Relaxed surfaces of MnS (P63/mmc)

Miller indices refer to the conventional cell with roughly a = 3.6 Å, c = 6.1 Å. A slab's termination, or an adsorbate's site, needn't be the most stable one. Unless it was free, the lattice is the bulk crystal's, which may come from another functional.

A (10-10) slab (10 Mn and 10 S atoms), relaxed in r2SCAN+U:
20
Lattice="3.6574 0 0 0 6.1232 0 0 0 29.0611" pbc="T T F"
S 0 4.592 7.211
Mn 1.829 3.195 8.253
Mn 1.829 5.989 8.253
S 0 1.531 9.127
S 1.829 4.592 10.402
Mn 0 0.011 11.358
Mn 0 3.051 11.358
S 1.829 1.531 12.393
S 0 4.592 13.495
Mn 1.829 0 14.531
Mn 1.829 3.062 14.531
S 0 1.531 15.566
S 1.829 4.592 16.668
Mn 0 3.072 17.703
Mn 0 6.113 17.703
S 1.829 1.531 18.659
S 0 4.593 19.935
Mn 1.829 0.135 20.808
Mn 1.829 2.928 20.808
S 0 1.531 21.851

A (10-11) slab (24 Mn and 24 S atoms), relaxed in r2SCAN+U:
48
Lattice="7.1323 0 0 -1.8755 7.0702 0 0 0 31.1597" pbc="T T F"
Mn 5.102 7 7.788
S 2.899 6.429 8.24
S 3.825 2.899 8.268
Mn 1.711 4.163 8.638
S 0.384 2.018 8.713
S -0.433 5.548 8.702
Mn 2.63 0.768 8.757
Mn 5.205 1.514 9.882
Mn 4.304 4.789 9.878
S 3.014 0.804 11.21
S 2.04 4.321 11.156
Mn -0.212 5.638 11.347
Mn 0.725 2.066 11.373
S 4.678 6.909 11.533
S 5.642 3.397 11.584
Mn 3.371 2.799 12.793
Mn 2.462 6.313 12.752
S 1.119 2.189 13.948
S 0.187 5.725 13.939
Mn 5.075 7.016 14.146
Mn 6.007 3.492 14.189
S 4.704 1.245 14.403
S 3.76 4.784 14.41
Mn 2.447 0.639 15.571
Mn 1.502 4.193 15.589
S 0.19 0.048 16.75
S -0.755 3.587 16.756
Mn 5.074 1.34 16.971
Mn 4.131 4.886 17.014
S 2.831 2.642 17.211
S 1.887 6.177 17.22
Mn 0.579 2.032 18.367
Mn -0.388 5.589 18.407
S 5.44 1.435 19.575
S 4.529 4.992 19.626
Mn 3.224 2.765 19.787
Mn 2.286 6.264 19.812
S 0.935 4.028 19.95
S 1.909 0.511 20.004
Mn 6.777 0.042 21.282
Mn 5.876 3.317 21.278
S 3.566 2.813 22.447
Mn 1.319 4.063 22.402
Mn 2.239 0.669 22.522
S 2.507 6.353 22.457
S 0.124 1.933 22.891
S -0.825 5.473 22.92
Mn 4.105 4.902 23.372

A (20-21) slab (28 Mn and 28 S atoms), relaxed in r2SCAN+U:
56
Lattice="7.3148 0 0 1.8287 12.6493 0 0 0 25.0127" pbc="T T F"
S 1.826 4.678 7.326
S 5.491 4.674 7.317
Mn 9.137 12.639 7.787
Mn 3.66 3.022 7.932
Mn 7.312 3.06 8.051
S 1.851 1.271 8.435
S 5.463 1.277 8.45
Mn 3.661 5.729 8.682
Mn 7.316 5.769 8.681
S 1.83 10.519 8.766
S 5.489 10.512 8.788
Mn 3.728 8.948 9.577
Mn 7.247 8.951 9.585
S 1.832 7.21 9.925
S 5.484 7.12 9.966
Mn 3.792 11.838 10.097
Mn 7.182 11.841 10.109
S 3.656 3.862 10.415
S 7.318 3.91 10.452
Mn 1.81 2.126 10.95
Mn 5.504 2.134 10.992
S 7.315 0.393 11.541
S 3.655 0.431 11.585
Mn 1.842 5.125 11.728
Mn 5.476 5.101 11.775
S 3.664 9.834 11.936
S 7.308 9.833 11.936
Mn 1.826 8.105 12.475
Mn 5.489 8.093 12.538
S 3.651 6.364 13.076
S 7.321 6.365 13.077
Mn 1.839 11.097 13.237
Mn 5.473 11.073 13.285
S 1.831 3.117 13.427
S 5.486 3.156 13.472
Mn 7.296 1.415 14.021
Mn 3.676 1.422 14.063
S 3.659 12.336 14.598
S 7.312 12.288 14.561
Mn 3.523 4.36 14.916
Mn 7.447 4.357 14.903
S 1.831 9.078 15.047
S 5.483 8.988 15.088
Mn 3.587 7.25 15.436
Mn 7.382 7.247 15.428
S 1.826 5.686 16.225
S 5.485 5.679 16.247
Mn 7.313 10.429 16.331
Mn 3.654 10.469 16.331
S 3.635 2.277 16.578
S 7.338 2.272 16.562
Mn 5.489 0.489 16.962
Mn 1.826 0.527 17.081
Mn 5.493 3.559 17.225
S 1.824 11.524 17.696
S 5.488 11.52 17.687

A (21-30) slab (18 Mn and 18 S atoms), relaxed in r2SCAN+U:
36
Lattice="6.1232 0 0 0 9.6765 0 0 0 24.6554" pbc="T T F"
S 4.592 8.775 7.186
S 1.531 5.158 7.725
Mn 3.069 7.036 7.947
Mn 6.116 7.036 7.945
S 4.592 2.633 8.2
Mn 3.199 0.677 8.827
Mn 5.985 0.678 8.826
S 1.531 8.483 9.227
Mn 0.008 4.076 9.578
Mn 3.055 4.076 9.581
S 4.593 6.163 9.682
S 1.531 2.094 10.181
S 4.592 9.633 10.846
S 1.531 5.538 11.424
Mn 0.014 7.608 11.352
Mn 3.047 7.609 11.351
S 4.592 3.402 11.841
Mn 0 1.382 12.328
Mn 3.062 1.382 12.328
S 1.531 9.039 12.815
S 4.592 6.903 13.231
Mn 3.076 4.833 13.304
Mn 6.109 4.833 13.303
S 1.531 2.808 13.81
S 4.593 0.671 14.474
S 1.53 6.278 14.973
Mn 3.068 8.365 15.075
Mn 6.115 8.365 15.078
S 4.593 3.958 15.428
Mn 0.138 2.087 15.829
Mn 2.924 2.087 15.828
S 1.531 0.131 16.455
Mn 0.007 5.405 16.71
Mn 3.054 5.405 16.709
S 4.592 7.284 16.931
S 1.531 3.667 17.47

A (11-20) slab (12 Mn and 12 S atoms), relaxed in r2SCAN+U:
24
Lattice="6.1232 0 0 0 6.3348 0 0 0 23.4235" pbc="T T F"
S 4.593 1.836 6.99
S 1.531 4.498 6.99
Mn 0 0 7.524
Mn 3.062 0 7.522
Mn 3.062 3.167 8.65
Mn 0 3.167 8.65
S 1.532 1.169 9.057
S 4.591 5.166 9.057
S 4.593 2.065 10.719
S 1.53 4.27 10.719
Mn 0 0 10.998
Mn 3.062 0 10.999
Mn 0 3.167 12.425
Mn 3.062 3.167 12.424
S 1.53 1.102 12.704
S 4.593 5.233 12.704
S 4.591 1.998 14.366
S 1.532 4.337 14.366
Mn 0 0 14.773
Mn 3.062 0 14.774
Mn 0 3.167 15.9
Mn 3.062 3.167 15.902
S 1.531 1.331 16.433
S 4.593 5.004 16.433

A (20-23) slab (36 Mn and 36 S atoms), relaxed in r2SCAN+U:
72
Lattice="7.3148 0 0 1.8287 15.5004 0 0 0 25.541" pbc="T T F"
S 5.488 9.001 7.717
S 1.828 9.193 7.742
S 5.478 12.616 7.738
S 1.822 12.854 7.844
Mn 1.821 15.186 7.77
Mn 3.748 10.79 7.891
Mn 7.225 10.798 7.896
Mn 1.831 6.885 8.622
Mn 5.485 6.792 8.654
S 5.467 0.74 8.793
S 1.839 0.763 8.762
Mn 3.654 2.504 9.02
S 1.829 4.405 8.979
S 5.488 4.353 8.983
Mn 7.312 2.486 9.128
Mn 3.794 13.385 9.463
Mn 7.16 13.401 9.46
S 3.651 7.333 10.238
S 7.322 7.333 10.237
Mn 5.488 9.237 10.281
Mn 1.825 9.284 10.295
S 3.662 11.041 10.476
S 7.307 11.048 10.472
Mn 3.651 4.817 10.881
Mn 7.324 4.832 10.896
S 5.475 14.119 11.328
Mn 1.819 0.42 11.407
S 1.84 14.131 11.372
Mn 5.496 0.397 11.459
S 3.651 2.301 11.563
S 7.321 2.326 11.622
Mn 5.476 11.642 12.196
Mn 1.835 11.686 12.175
S 5.484 5.385 12.645
S 1.832 5.398 12.655
Mn 3.657 7.257 12.77
Mn 7.315 7.257 12.77
S 1.83 9.128 12.896
S 5.483 9.115 12.886
Mn 1.839 2.871 13.345
Mn 5.479 2.827 13.366
S 7.309 12.187 13.919
S 3.664 12.212 13.978
Mn 1.819 14.116 14.082
Mn 5.496 14.093 14.134
S 1.839 0.394 14.212
S 5.475 0.382 14.169
Mn 7.305 9.681 14.645
Mn 3.664 9.696 14.66
S 3.653 3.472 15.065
S 7.323 3.465 15.069
Mn 5.489 5.229 15.246
Mn 1.827 5.276 15.26
S 3.664 7.18 15.303
S 7.307 7.18 15.304
Mn 0.155 1.112 16.081
Mn 3.52 1.128 16.078
Mn 7.318 12.027 16.413
Mn 3.661 12.009 16.521
S 5.486 10.108 16.562
S 1.827 10.16 16.558
S 1.848 13.773 16.748
S 5.475 13.75 16.779
Mn 5.483 7.628 16.919
Mn 1.83 7.721 16.887
Mn 7.404 3.715 17.645
S 5.492 1.659 17.697
Mn 3.567 3.723 17.65
S 1.836 1.897 17.803
S 5.486 5.32 17.799
S 1.827 5.512 17.824
Mn 7.323 14.828 17.771
